Relaxed point defects in La3InSe6 (P21212)

Each is one defect in a periodic cell, named by the atoms that it adds and removes. Nearby atoms may have rearranged, and its site needn't be the most stable one. Unless it was free, the lattice is the bulk crystal's, which may come from another functional.

One interstitial In atom (In13La36Se72, charge +3), relaxed in r2SCAN:
121
Lattice="0 0 12.7452 14.5899 0 0 0 17.7882 0" pbc="T T T"
In 7.293 8.895 0.313
Se 13.23 1.499 0.975
La 0.47 4.058 1.041
La 11.797 6.407 1.041
La 3.631 6.961 1.037
Se 0.291 7.091 1.048
La 10.948 10.816 1.034
Se 4.478 0.349 1.101
In 1.821 0.651 1.117
Se 9.892 3.888 1.097
Se 5.643 4.34 1.091
Se 8.846 6.994 1.088
Se 14.302 10.689 1.056
Se 5.755 10.797 1.092
La 2.801 11.407 1.054
Se 8.961 13.452 1.09
La 14.024 13.739 1.07
Se 4.755 13.894 1.104
Se 1.575 15.972 1.112
Se 10.173 17.488 1.078
In 7.517 17.775 1.099
Se 5.793 7.3 3.129
Se 8.805 10.47 3.138
Se 7.596 1.81 3.181
La 10.956 1.967 3.188
Se 12.928 4.544 3.162
Se 2.577 4.995 3.168
La 7.843 4.992 3.211
Se 11.861 8.588 3.176
In 0.001 8.91 3.187
Se 2.733 9.188 3.175
Se 12 12.749 3.173
La 6.796 12.791 3.217
Se 1.676 13.212 3.194
La 10.084 15.243 3.214
Se 13.06 15.819 3.169
Se 6.995 15.998 3.179
Se 1.496 1.88 3.322
La 4.585 2.576 3.258
La 3.753 15.739 3.284
In 14.435 17.716 4.142
In 7.288 8.893 4.573
Se 4.561 0.304 5.338
Se 9.877 3.861 5.313
La 0.507 4.061 5.343
Se 5.659 4.343 5.343
La 11.789 6.389 5.294
La 3.636 6.979 5.274
Se 8.844 6.985 5.334
Se 0.285 7.094 5.303
Se 14.296 10.715 5.307
Se 5.749 10.806 5.334
La 10.962 10.834 5.285
La 2.79 11.411 5.313
Se 8.957 13.472 5.331
La 14.06 13.815 5.314
Se 10.038 17.493 5.315
In 7.296 17.78 5.335
Se 13.075 1.671 5.427
Se 4.741 13.908 5.383
Se 1.499 16.204 5.439
La 10.783 1.926 7.448
Se 1.558 2.021 7.428
Se 12.908 4.559 7.438
Se 2.605 5.052 7.416
Se 5.793 7.309 7.376
Se 11.856 8.594 7.413
In 14.588 8.926 7.423
Se 2.735 9.197 7.423
Se 8.805 10.479 7.376
Se 12.001 12.776 7.417
Se 1.69 13.25 7.442
Se 13.035 15.851 7.42
Se 7.593 1.822 7.459
La 4.542 2.533 7.461
La 7.835 4.994 7.455
La 6.79 12.797 7.466
La 10.062 15.264 7.463
La 3.719 15.838 7.518
Se 7.001 15.981 7.467
In 0.126 17.729 7.862
In 7.295 8.903 8.813
Se 13.134 1.604 9.502
La 0.533 4.071 9.512
La 11.789 6.406 9.536
La 3.641 6.987 9.528
Se 0.294 7.103 9.537
Se 14.295 10.714 9.545
La 10.965 10.838 9.519
La 14.07 13.818 9.531
Se 4.566 0.312 9.604
Se 9.865 3.885 9.58
Se 5.661 4.349 9.57
Se 8.837 6.992 9.583
Se 5.746 10.804 9.588
La 2.786 11.412 9.554
Se 8.948 13.462 9.585
Se 4.744 13.907 9.591
Se 10.042 17.504 9.607
In 7.303 17.786 9.587
Se 1.439 16.278 9.663
In 14.089 0.184 11.481
Se 1.549 1.891 11.627
Se 5.786 7.303 11.634
Se 8.804 10.473 11.62
Se 7.597 1.821 11.743
La 10.873 2.036 11.71
La 4.603 2.583 11.673
Se 12.922 4.574 11.657
Se 2.586 5.008 11.663
La 7.831 5.01 11.712
Se 11.86 8.597 11.663
In 0.001 8.911 11.662
Se 2.732 9.189 11.674
Se 11.998 12.733 11.674
La 6.788 12.788 11.726
Se 1.672 13.223 11.685
La 10.053 15.231 11.703
Se 13.021 15.7 11.7
La 3.741 15.755 11.692
Se 6.983 16.011 11.757

One interstitial In atom (In13La36Se72, charge +1), relaxed in r2SCAN:
121
Lattice="0 0 12.7452 14.5899 0 0 0 17.7882 0" pbc="T T T"
In 7.294 8.889 0.299
La 0.513 4.033 1.028
La 11.8 6.378 1.039
La 3.616 6.931 1.027
Se 0.29 7.102 1.038
Se 14.301 10.722 1.04
La 10.974 10.838 1.021
La 2.795 11.412 1.038
La 14.08 13.847 1.048
Se 1.515 16.451 1.016
Se 4.717 0.182 1.105
In 2.176 1.237 1.13
Se 13.231 1.583 1.078
Se 9.873 3.886 1.111
Se 5.639 4.341 1.09
Se 8.835 6.977 1.077
Se 5.761 10.806 1.075
Se 8.967 13.449 1.089
Se 4.723 13.895 1.085
Se 10.157 17.487 1.081
In 7.484 17.78 1.097
Se 5.779 7.297 3.123
Se 8.804 10.481 3.119
Se 12.027 12.767 3.141
Se 1.672 13.263 3.138
Se 7.609 1.805 3.208
La 10.927 1.976 3.226
La 4.516 2.546 3.202
Se 12.91 4.558 3.166
Se 2.571 4.991 3.166
La 7.81 4.969 3.211
Se 11.854 8.595 3.16
In 14.586 8.913 3.162
Se 2.734 9.191 3.158
La 6.785 12.817 3.207
La 10.096 15.243 3.221
La 3.701 15.783 3.23
Se 13.073 15.858 3.188
Se 7.048 15.963 3.201
Se 1.548 1.804 3.715
In 14.464 17.699 4.274
In 7.292 8.892 4.546
Se 4.591 0.272 5.341
Se 9.849 3.875 5.335
La 0.472 4.018 5.335
Se 5.615 4.328 5.325
La 11.778 6.382 5.292
La 3.61 6.944 5.266
Se 8.823 6.977 5.332
Se 0.275 7.105 5.292
Se 14.3 10.71 5.282
Se 5.757 10.807 5.319
La 10.972 10.843 5.258
La 2.791 11.415 5.277
Se 8.981 13.446 5.328
La 14.07 13.81 5.297
Se 4.734 13.902 5.332
Se 10.037 17.482 5.33
In 7.302 17.765 5.335
Se 12.999 1.67 5.446
Se 1.54 16.097 5.431
Se 1.507 1.972 7.426
Se 12.873 4.567 7.446
Se 2.571 5.03 7.406
Se 5.769 7.294 7.372
Se 11.853 8.606 7.408
In 0.004 8.908 7.415
Se 2.739 9.202 7.407
Se 8.809 10.478 7.364
La 6.788 12.811 7.448
Se 12.009 12.767 7.402
Se 1.691 13.181 7.422
Se 13.066 15.866 7.41
Se 7.576 1.807 7.464
La 10.793 1.937 7.49
La 4.491 2.519 7.458
La 7.79 4.963 7.459
La 10.085 15.261 7.455
La 3.74 15.82 7.486
Se 7.028 15.957 7.465
In 0.065 17.766 8.136
In 7.287 8.89 8.783
La 0.491 3.997 9.517
La 11.778 6.398 9.541
La 3.612 6.94 9.524
Se 0.283 7.099 9.534
Se 14.299 10.709 9.541
La 10.971 10.844 9.521
La 2.789 11.409 9.548
La 14.077 13.8 9.509
Se 4.589 0.284 9.587
Se 13.049 1.557 9.618
Se 9.845 3.888 9.604
Se 5.606 4.318 9.592
Se 8.817 6.977 9.573
Se 5.756 10.804 9.565
Se 8.972 13.436 9.564
Se 4.738 13.893 9.593
Se 1.512 16.137 9.584
Se 10.029 17.485 9.606
In 7.302 17.777 9.593
Se 1.546 1.766 11.172
Se 5.771 7.298 11.626
Se 8.808 10.479 11.62
Se 13.018 15.738 11.638
Se 7.588 1.81 11.728
La 10.872 2.027 11.74
La 4.488 2.544 11.743
Se 12.904 4.577 11.654
Se 2.571 4.997 11.659
La 7.795 4.972 11.712
Se 11.854 8.602 11.665
In -0.001 8.904 11.659
Se 2.734 9.192 11.663
La 6.786 12.804 11.704
Se 12.022 12.75 11.669
Se 1.675 13.262 11.693
La 10.049 15.224 11.695
La 3.732 15.819 11.696
Se 7.03 15.959 11.716
In 14.225 0.156 11.849

Se in place of one La atom (In12La35Se73, charge +1), relaxed in r2SCAN:
120
Lattice="0 0 12.7452 14.5899 0 0 0 17.7882 0" pbc="T T T"
In 7.22 8.949 0.482
Se 1.959 11.991 0.779
Se 14.523 10.787 0.911
La 11.825 6.373 1.042
Se 0.312 7.081 1.041
La 3.621 7.076 1.005
La 10.797 10.848 1.026
In 7.358 0.057 1.069
Se 4.621 0.401 1.064
Se 9.897 3.881 1.089
La 0.586 3.951 1.057
Se 5.666 4.383 1.071
Se 8.87 7.021 1.077
Se 5.618 10.835 1.066
Se 8.909 13.432 1.076
La 14.058 13.92 1.084
Se 4.696 14.002 1.076
Se 1.506 16.297 1.131
Se 10.062 17.482 1.089
Se 13.175 1.522 1.155
Se 5.809 7.319 3.131
Se 11.983 8.658 3.114
Se 11.983 12.708 3.15
La 3.949 16 3.129
Se 7.612 1.832 3.22
Se 1.612 1.92 3.201
La 10.899 1.958 3.236
La 4.556 2.599 3.208
Se 12.949 4.55 3.165
Se 2.592 5.034 3.159
La 7.852 4.995 3.197
Se 2.73 9.189 3.22
Se 8.757 10.422 3.168
La 6.701 12.76 3.164
La 10.023 15.223 3.209
Se 12.956 15.781 3.212
Se 7.038 15.99 3.196
In 14.387 0.114 3.347
In 0.127 8.707 3.29
Se 1.633 13.912 3.571
In 7.241 8.86 4.702
Se 1.527 15.885 4.986
In 7.301 0.005 5.346
Se 4.536 0.311 5.342
Se 13.121 1.486 5.292
La 0.521 3.856 5.298
Se 9.897 3.871 5.34
Se 5.668 4.343 5.336
La 11.846 6.357 5.284
La 3.62 6.95 5.261
Se 8.897 6.982 5.316
Se 14.305 10.715 5.251
Se 5.715 10.821 5.347
La 10.906 10.785 5.283
La 2.773 11.427 5.265
Se 8.939 13.431 5.326
Se 4.75 13.922 5.316
Se 10.028 17.469 5.337
Se 0.299 7.01 5.385
La 13.87 13.756 5.403
Se 1.562 1.772 7.401
La 10.95 1.931 7.439
Se 12.921 4.495 7.41
Se 2.584 4.938 7.397
La 7.854 4.971 7.449
Se 5.829 7.325 7.353
Se 11.885 8.59 7.414
In 0.018 8.946 7.425
Se 2.736 9.223 7.404
Se 8.767 10.436 7.405
Se 13.036 15.853 7.43
Se 7.608 1.812 7.451
La 4.534 2.517 7.456
Se 11.909 12.725 7.452
La 6.766 12.805 7.46
Se 1.632 13.194 7.455
La 10.009 15.258 7.468
La 3.686 15.742 7.458
Se 6.963 15.972 7.457
In 14.568 17.734 8.278
In 7.266 8.87 8.943
La 0.552 3.898 9.527
La 11.844 6.342 9.549
La 3.647 6.917 9.513
Se 0.28 7.013 9.462
La 13.953 13.784 9.523
In 7.304 0.007 9.575
Se 4.563 0.317 9.571
Se 9.905 3.855 9.576
Se 5.672 4.344 9.56
Se 8.898 6.974 9.567
Se 14.296 10.709 9.566
Se 5.724 10.828 9.561
La 10.914 10.79 9.558
La 2.777 11.357 9.628
Se 8.926 13.447 9.593
Se 4.692 13.918 9.608
Se 10.042 17.478 9.577
Se 13.099 1.567 9.661
Se 1.508 16.077 9.683
Se 2.761 9.046 11.532
Se 5.845 7.341 11.604
In 0.109 8.767 11.562
Se 8.752 10.433 11.609
Se 1.663 13.492 11.616
Se 7.628 1.844 11.691
Se 1.577 1.943 11.657
La 10.882 1.942 11.724
La 4.548 2.593 11.691
Se 12.956 4.527 11.691
Se 2.597 5.027 11.659
La 7.856 5.006 11.703
Se 11.943 8.628 11.703
La 6.696 12.78 11.739
Se 11.975 12.75 11.699
La 10.044 15.242 11.705
Se 13.021 15.843 11.668
La 3.806 15.958 11.744
Se 7.017 15.999 11.709
In 0.047 17.762 12.255

Se in place of one La atom (In12La35Se73, charge -1), loosely relaxed in r2SCAN:
120
Lattice="0 0 12.7452 14.5899 0 0 0 17.7882 0" pbc="T T T"
In 7.336 8.874 0.164
Se 3.709 11.768 0.158
La 11.81 6.377 1.049
Se 0.267 7.07 1.048
La 11.005 10.844 1.028
Se 4.754 13.909 1.043
Se 4.549 0.292 1.088
Se 13.091 1.569 1.131
Se 9.865 3.869 1.103
La 0.514 3.951 1.054
Se 5.626 4.323 1.091
La 3.55 7.037 1.069
Se 8.821 6.968 1.067
Se 14.15 10.678 1.076
Se 8.938 13.448 1.085
La 14.192 13.757 1.083
Se 1.483 16.249 1.114
Se 10.023 17.479 1.081
In 7.286 17.783 1.067
Se 5.792 10.745 1.245
Se 5.767 7.269 3.142
Se 8.743 10.466 3.084
Se 7.581 1.795 3.212
Se 1.527 1.94 3.19
La 10.901 1.946 3.228
La 4.503 2.52 3.207
Se 12.901 4.541 3.182
La 7.801 4.949 3.214
Se 2.57 5.004 3.161
Se 11.827 8.566 3.196
In 0.024 8.933 3.164
Se 2.715 9.11 3.215
Se 11.989 12.78 3.177
Se 1.655 13.317 3.226
La 10.073 15.254 3.19
Se 13.033 15.834 3.153
Se 6.938 15.949 3.161
La 6.776 12.839 3.251
La 3.533 15.816 3.279
In 14.538 0.01 3.811
In 7.253 8.877 4.556
La 2.758 11.41 5.16
Se 4.542 0.296 5.34
Se 9.861 3.862 5.348
La 0.507 3.952 5.306
Se 5.626 4.305 5.334
La 11.796 6.365 5.304
La 3.554 6.972 5.271
Se 8.816 6.968 5.33
Se 0.237 7.063 5.323
Se 14.271 10.708 5.317
Se 5.754 10.821 5.346
La 10.983 10.846 5.253
Se 8.955 13.451 5.321
Se 4.712 13.92 5.338
La 14.1 13.868 5.291
Se 10.006 17.471 5.318
In 7.27 17.785 5.328
Se 13.08 1.568 5.379
Se 1.438 16.303 5.443
Se 1.533 1.973 7.449
Se 12.908 4.543 7.447
Se 2.564 5.03 7.435
Se 5.767 7.283 7.37
Se 11.854 8.588 7.431
In 0.02 8.896 7.441
Se 2.73 9.228 7.427
Se 8.829 10.505 7.358
Se 12.009 12.767 7.409
Se 1.693 13.218 7.424
Se 6.993 15.976 7.447
Se 7.587 1.806 7.463
La 10.909 1.944 7.484
La 4.505 2.534 7.464
La 7.809 4.95 7.461
La 6.763 12.826 7.461
La 10.063 15.255 7.458
La 3.648 15.82 7.47
Se 13.019 15.844 7.451
In 14.58 0.009 8.055
In 7.32 8.88 8.719
La 3.574 6.988 9.532
Se 5.782 10.779 9.542
La 11.02 10.842 9.514
La 14.098 13.836 9.543
Se 4.55 0.313 9.579
Se 13.095 1.561 9.633
Se 9.866 3.865 9.599
La 0.515 3.958 9.572
Se 5.623 4.333 9.585
La 11.804 6.37 9.556
Se 8.821 6.966 9.576
Se 0.287 7.102 9.586
Se 14.309 10.727 9.561
La 2.843 11.451 9.634
Se 8.948 13.457 9.573
Se 4.74 13.952 9.575
Se 1.473 16.238 9.609
Se 10.03 17.477 9.592
In 7.294 17.778 9.58
Se 5.754 7.277 11.645
Se 8.815 10.52 11.589
Se 12.02 12.759 11.648
Se 7.583 1.811 11.702
Se 1.544 1.939 11.687
La 10.912 1.949 11.731
La 4.506 2.546 11.719
Se 12.902 4.541 11.68
La 7.809 4.945 11.714
Se 2.576 5.036 11.68
Se 11.829 8.568 11.65
In 14.587 8.983 11.735
Se 2.73 9.218 11.69
La 6.711 12.782 11.689
Se 1.738 13.341 11.676
La 10.073 15.224 11.712
Se 13.051 15.794 11.713
La 3.639 15.922 11.682
Se 6.989 15.969 11.698
In 14.549 0.002 12.313

Se in place of one La atom (In12La35Se73, charge -3), loosely relaxed in r2SCAN:
120
Lattice="0 0 12.7452 14.5899 0 0 0 17.7882 0" pbc="T T T"
In 7.233 8.983 0.379
La 0.519 3.908 1.023
La 11.805 6.368 1.012
Se 0.244 6.974 0.993
La 3.561 7.043 0.995
Se 8.822 7.015 1.048
Se 14.004 10.531 0.964
La 10.952 10.821 1.002
Se 5.656 10.865 1.034
In 7.346 0.021 1.05
Se 4.612 0.382 1.055
Se 13.106 1.548 1.099
Se 9.873 3.886 1.072
Se 5.634 4.364 1.053
Se 8.979 13.449 1.068
La 14.394 13.585 1.104
Se 4.878 14.151 1.099
Se 1.583 16.213 1.132
Se 10.064 17.482 1.066
Se 2.239 11.968 2.273
Se 12.902 4.519 3.148
Se 2.582 4.977 3.121
Se 5.788 7.294 3.114
In -0.001 8.874 3.085
Se 8.788 10.481 3.138
La 6.696 12.809 3.148
Se 13.078 15.793 3.137
Se 7.621 1.844 3.185
Se 1.555 1.9 3.162
La 10.929 1.949 3.2
La 4.527 2.573 3.186
La 7.827 4.987 3.173
Se 11.815 8.525 3.177
Se 2.681 8.905 3.224
Se 12.048 12.73 3.173
La 10.13 15.217 3.185
La 3.885 16.02 3.202
Se 7.084 16.027 3.22
Se 1.75 13.885 3.552
In 14.573 17.754 3.829
In 7.255 8.897 4.571
La 2.737 11.399 5.076
Se 14.274 10.7 5.245
In 7.352 0.025 5.323
Se 4.599 0.356 5.343
Se 13.099 1.56 5.338
La 0.516 3.925 5.263
Se 9.866 3.862 5.318
Se 5.649 4.331 5.319
La 11.797 6.343 5.273
La 3.585 6.927 5.259
Se 0.219 7.023 5.286
Se 8.822 6.97 5.31
Se 5.733 10.826 5.326
La 10.971 10.825 5.252
Se 8.952 13.464 5.304
Se 4.777 13.951 5.325
Se 10.075 17.48 5.321
La 13.993 13.859 5.397
Se 1.492 16.251 5.394
Se 1.543 1.933 7.399
Se 12.904 4.493 7.397
Se 2.574 4.992 7.4
La 7.82 4.964 7.437
Se 5.785 7.308 7.37
Se 11.844 8.573 7.386
In 0.014 8.879 7.375
Se 2.716 9.178 7.38
Se 8.794 10.467 7.371
La 6.766 12.82 7.44
Se 11.976 12.753 7.422
Se 1.673 13.185 7.417
Se 7.01 15.995 7.439
Se 7.62 1.817 7.453
La 10.933 1.937 7.452
La 4.521 2.535 7.457
La 10.057 15.251 7.46
La 3.665 15.786 7.466
Se 13.016 15.864 7.472
In 0.023 17.778 8.129
In 7.278 8.894 8.85
La 0.518 3.922 9.529
La 11.804 6.334 9.51
Se 0.233 7.01 9.484
La 3.577 6.971 9.528
Se 8.837 6.955 9.537
Se 14.266 10.669 9.501
Se 5.742 10.829 9.548
La 10.981 10.822 9.525
Se 4.572 0.31 9.566
Se 13.097 1.56 9.608
Se 9.872 3.861 9.566
Se 5.644 4.338 9.563
La 2.761 11.391 9.629
Se 8.95 13.465 9.578
La 14.113 13.828 9.596
Se 4.741 13.919 9.559
Se 1.501 16.22 9.6
Se 10.064 17.486 9.581
In 7.318 17.783 9.577
Se 12.902 4.511 11.645
Se 2.581 4.988 11.64
Se 5.796 7.334 11.609
Se 11.804 8.507 11.589
In 0.002 8.853 11.622
Se 2.68 9.084 11.586
Se 8.795 10.473 11.58
Se 12.022 12.724 11.644
Se 1.693 13.271 11.563
Se 7.617 1.848 11.685
Se 1.543 1.904 11.655
La 10.922 1.954 11.707
La 4.517 2.544 11.686
La 7.818 4.998 11.693
La 6.724 12.817 11.739
La 10.133 15.214 11.7
La 3.69 15.785 11.727
Se 7.054 16.009 11.672
Se 13.1 15.747 11.787
In 0.038 17.718 12.383

Se in place of one La atom (In12La35Se73, charge -2, atomic moments summing to 0.6 μB), loosely relaxed in r2SCAN:
120
Lattice="0 0 12.7452 14.5899 0 0 0 17.7882 0" pbc="T T T"
In 7.255 8.964 0.373
La 0.528 3.917 1.027
La 11.805 6.366 1.023
Se 0.255 6.997 1.009
La 3.569 7.052 0.998
Se 14.134 10.606 1.038
Se 5.673 10.835 1.048
La 10.988 10.828 1.016
La 14.333 13.683 1.031
In 7.331 0.016 1.062
Se 4.595 0.365 1.062
Se 13.101 1.56 1.107
Se 9.874 3.876 1.078
Se 5.637 4.357 1.061
Se 8.83 7.001 1.054
Se 8.958 13.438 1.079
Se 4.787 14.063 1.111
Se 1.561 16.227 1.117
Se 10.053 17.473 1.073
Se 2.512 12.078 2.078
Se 2.581 4.99 3.127
Se 5.791 7.289 3.115
In 0.008 8.843 3.113
Se 8.797 10.468 3.137
Se 13.06 15.793 3.132
Se 7.609 1.827 3.198
Se 1.554 1.898 3.166
La 10.923 1.945 3.208
La 4.522 2.579 3.188
Se 12.904 4.524 3.154
La 7.831 4.978 3.184
Se 11.834 8.538 3.178
Se 2.691 8.953 3.236
Se 12.034 12.739 3.174
La 6.716 12.787 3.175
La 10.105 15.218 3.195
La 3.845 16.023 3.21
Se 7.048 16.004 3.209
Se 1.715 13.804 3.495
In 14.561 17.755 3.818
In 7.265 8.883 4.567
La 2.779 11.396 5.085
Se 14.299 10.714 5.233
In 7.334 0.018 5.332
Se 4.58 0.346 5.341
Se 13.098 1.553 5.346
La 0.516 3.924 5.266
Se 9.866 3.855 5.325
Se 5.648 4.323 5.324
La 11.797 6.343 5.282
La 3.593 6.928 5.265
Se 0.226 7.029 5.292
Se 8.831 6.967 5.317
Se 5.744 10.811 5.336
La 10.961 10.815 5.263
Se 8.946 13.452 5.313
Se 4.76 13.936 5.305
Se 1.486 16.18 5.327
Se 10.056 17.473 5.323
La 13.958 13.827 5.389
Se 1.541 1.923 7.389
Se 12.905 4.502 7.404
Se 2.572 4.992 7.404
La 7.825 4.965 7.442
Se 5.793 7.304 7.369
Se 11.86 8.585 7.391
In 0.025 8.89 7.382
Se 2.726 9.197 7.374
Se 8.797 10.467 7.381
La 6.764 12.811 7.446
Se 11.964 12.751 7.423
Se 1.676 13.181 7.385
Se 13.006 15.868 7.444
Se 6.997 15.978 7.444
Se 7.611 1.812 7.458
La 10.922 1.938 7.46
La 4.518 2.534 7.462
La 10.046 15.247 7.46
La 3.663 15.773 7.455
In 14.583 0.005 8.122
In 7.281 8.884 8.846
La 0.519 3.928 9.527
La 11.818 6.351 9.519
Se 0.248 7.032 9.497
La 3.588 6.976 9.527
Se 14.271 10.681 9.508
La 10.978 10.821 9.533
Se 4.559 0.298 9.572
Se 13.085 1.565 9.614
Se 9.87 3.861 9.575
Se 5.648 4.334 9.565
Se 8.848 6.96 9.55
Se 5.747 10.818 9.554
La 2.76 11.398 9.619
Se 8.942 13.457 9.583
La 14.106 13.84 9.556
Se 4.736 13.914 9.562
Se 1.493 16.229 9.569
Se 10.037 17.471 9.593
In 7.296 17.771 9.583
Se 1.671 13.307 11.528
Se 2.582 4.997 11.642
Se 5.803 7.33 11.61
Se 11.853 8.547 11.625
Se 2.701 9.101 11.589
Se 8.814 10.471 11.603
Se 12.031 12.741 11.649
Se 7.609 1.824 11.686
Se 1.545 1.909 11.653
La 10.913 1.949 11.712
La 4.519 2.547 11.691
Se 12.908 4.521 11.652
La 7.817 4.99 11.699
In 0.033 8.889 11.653
La 6.731 12.782 11.733
La 10.107 15.209 11.71
La 3.654 15.802 11.699
Se 13.082 15.78 11.744
Se 7.01 15.972 11.71
In 0.014 17.749 12.373

Se in place of one In atom (In11La36Se73, charge +3), loosely relaxed in r2SCAN:
120
Lattice="0 0 12.7452 14.5899 0 0 0 17.7882 0" pbc="T T T"
In 7.294 8.892 0.294
La 0.426 3.955 0.95
La 14.168 13.829 0.947
In 7.294 0 1.047
La 11.794 6.39 1.047
La 3.629 6.93 0.97
Se 0.305 7.067 1.049
Se 14.285 10.718 1.049
La 10.958 10.855 0.969
La 2.799 11.397 1.048
Se 4.543 0.277 1.082
Se 9.867 3.894 1.087
Se 5.622 4.328 1.091
Se 8.827 6.987 1.086
Se 5.766 10.8 1.085
Se 8.971 13.458 1.092
Se 4.728 13.893 1.086
Se 10.045 17.507 1.082
Se 13.108 1.547 1.168
Se 1.482 16.24 1.169
Se 2.493 4.692 3.149
Se 5.745 7.266 3.131
Se 8.847 10.522 3.129
Se 12.101 13.098 3.148
Se 7.669 1.793 3.218
La 10.9 2.007 3.185
Se 1.635 2.259 3.239
La 4.72 2.41 3.216
Se 12.919 4.568 3.181
La 7.823 4.973 3.208
Se 11.859 8.645 3.162
In 0.002 8.892 3.152
Se 2.734 9.141 3.162
La 6.77 12.814 3.211
Se 1.672 13.217 3.182
La 9.869 15.375 3.219
Se 12.955 15.518 3.234
La 3.691 15.78 3.186
Se 6.923 15.992 3.216
Se 0.007 0.001 3.827
In 7.298 8.893 4.511
Se 13.279 1.444 5.22
Se 1.316 16.34 5.223
Se 5.624 4.319 5.326
La 11.787 6.38 5.271
La 3.631 6.942 5.328
Se 8.825 6.977 5.315
Se 0.305 7.084 5.284
Se 14.287 10.705 5.285
Se 5.765 10.806 5.308
La 10.96 10.84 5.326
La 2.805 11.405 5.273
Se 8.966 13.467 5.332
Se 4.696 13.926 5.348
Se 4.529 0.257 5.354
Se 9.889 3.862 5.354
La 0.476 4.015 5.401
La 14.117 13.772 5.4
Se 10.065 17.529 5.352
In 7.297 17.786 5.381
Se 1.519 1.912 7.437
Se 12.868 4.478 7.4
Se 2.571 5.021 7.42
Se 5.773 7.306 7.37
Se 11.856 8.589 7.401
In 0.003 8.895 7.419
Se 2.739 9.199 7.401
Se 8.816 10.488 7.37
La 6.776 12.825 7.448
Se 12.019 12.763 7.42
Se 1.724 13.31 7.397
Se 13.073 15.875 7.432
Se 7.574 1.813 7.467
La 10.825 1.939 7.531
La 4.492 2.528 7.47
La 7.793 4.964 7.457
La 10.1 15.261 7.468
La 3.766 15.845 7.534
Se 7.017 15.972 7.469
In 0.002 17.786 8.267
In 7.297 8.894 8.795
La 0.505 3.928 9.546
La 11.783 6.368 9.526
La 3.602 6.947 9.521
Se 0.271 7.071 9.525
Se 14.324 10.714 9.529
La 10.99 10.838 9.524
La 2.812 11.422 9.521
La 14.087 13.856 9.542
In 7.296 -0.001 9.606
Se 4.565 0.299 9.6
Se 13.054 1.597 9.629
Se 9.847 3.865 9.59
Se 5.611 4.332 9.581
Se 8.822 6.971 9.571
Se 5.768 10.814 9.569
Se 8.974 13.453 9.572
Se 4.746 13.924 9.593
Se 1.538 16.188 9.632
Se 10.028 17.486 9.6
Se 2.565 5.019 11.647
Se 5.773 7.301 11.622
Se 8.819 10.48 11.62
Se 12.029 12.766 11.65
Se 1.73 13.228 11.648
Se 7.584 1.819 11.715
Se 1.531 1.928 11.662
La 10.899 1.955 11.737
La 4.498 2.536 11.711
Se 12.865 4.56 11.651
La 7.801 4.963 11.707
Se 11.859 8.595 11.659
In 0.002 8.891 11.652
Se 2.733 9.193 11.654
La 6.793 12.82 11.707
La 10.092 15.248 11.707
La 3.695 15.833 11.738
Se 13.063 15.858 11.658
Se 7.01 15.966 11.714
In 0.001 -0.001 12.384

Se in place of one In atom (In11La36Se73, charge +2, atomic moments summing to 0.7 μB), relaxed in r2SCAN:
120
Lattice="0 0 12.7452 14.5899 0 0 0 17.7882 0" pbc="T T T"
In 7.295 8.892 0.309
La 0.485 3.941 1.019
La 11.81 6.377 1.042
La 3.622 6.933 1.005
Se 0.303 7.071 1.043
Se 14.288 10.715 1.043
La 10.97 10.852 1.005
La 2.782 11.409 1.042
La 14.105 13.846 1.017
Se 4.552 0.294 1.086
Se 9.871 3.884 1.089
Se 5.63 4.33 1.087
Se 8.839 6.978 1.078
Se 5.754 10.809 1.076
Se 8.96 13.456 1.086
Se 4.721 13.902 1.089
Se 10.038 17.491 1.087
In 7.295 17.786 1.066
Se 13.105 1.558 1.165
Se 1.485 16.229 1.167
Se 5.773 7.288 3.129
Se 8.817 10.498 3.126
Se 7.632 1.802 3.214
La 10.88 1.972 3.181
La 4.635 2.476 3.219
Se 12.919 4.547 3.182
Se 2.553 4.889 3.154
La 7.823 4.97 3.207
Se 11.858 8.612 3.162
In 0.002 8.894 3.152
Se 2.735 9.172 3.161
La 6.769 12.817 3.209
Se 12.041 12.895 3.152
Se 1.673 13.238 3.182
La 9.958 15.308 3.219
La 3.712 15.816 3.184
Se 6.961 15.984 3.212
Se 1.617 2.09 3.264
Se 12.973 15.694 3.257
Se 0.008 0.003 3.816
In 7.297 8.893 4.548
Se 13.274 1.448 5.217
Se 1.321 16.337 5.221
Se 4.54 0.273 5.349
Se 9.9 3.852 5.345
La 0.534 4.001 5.34
Se 5.635 4.327 5.332
La 11.805 6.369 5.277
La 3.629 6.946 5.294
Se 8.837 6.967 5.319
Se 0.304 7.085 5.285
Se 14.289 10.704 5.287
Se 5.754 10.818 5.316
La 10.965 10.842 5.287
La 2.788 11.416 5.277
Se 8.958 13.459 5.333
La 14.056 13.789 5.336
Se 4.69 13.935 5.345
Se 10.053 17.513 5.346
In 7.297 -0.001 5.359
Se 1.528 1.909 7.431
Se 12.905 4.464 7.382
Se 2.582 5.019 7.412
Se 5.784 7.304 7.372
Se 11.858 8.582 7.403
In 0.002 8.894 7.413
Se 2.735 9.205 7.401
Se 8.81 10.483 7.367
Se 12.009 12.766 7.413
Se 1.687 13.323 7.376
Se 13.064 15.881 7.427
Se 7.579 1.809 7.467
La 10.834 1.936 7.523
La 4.503 2.53 7.468
La 7.811 4.962 7.456
La 6.78 12.822 7.455
La 10.089 15.258 7.464
La 3.756 15.851 7.527
Se 7.012 15.976 7.467
In 0.002 -0.001 8.264
In 7.298 8.894 8.803
La 0.521 3.929 9.547
La 11.802 6.355 9.521
La 3.611 6.951 9.521
Se 0.279 7.069 9.522
Se 14.308 10.717 9.524
La 10.98 10.834 9.523
La 2.783 11.426 9.516
La 14.071 13.859 9.542
In 7.296 0 9.605
Se 4.562 0.3 9.597
Se 13.059 1.599 9.63
Se 9.861 3.86 9.591
Se 5.622 4.335 9.575
Se 8.834 6.969 9.57
Se 5.753 10.814 9.567
Se 8.97 13.452 9.572
Se 4.729 13.922 9.587
Se 1.531 16.188 9.633
Se 10.029 17.486 9.594
Se 5.778 7.302 11.625
Se 2.729 9.2 11.649
Se 8.812 10.481 11.624
Se 7.589 1.819 11.714
Se 1.536 1.925 11.676
La 10.903 1.95 11.74
La 4.509 2.539 11.706
Se 12.901 4.551 11.663
Se 2.572 5.018 11.653
La 7.805 4.966 11.706
Se 11.863 8.585 11.652
In 0.001 8.892 11.652
La 6.785 12.818 11.704
Se 12.021 12.768 11.654
Se 1.691 13.236 11.661
La 10.082 15.248 11.704
La 3.691 15.832 11.742
Se 13.056 15.861 11.67
Se 7.003 15.967 11.712
In 0 -0.001 12.405
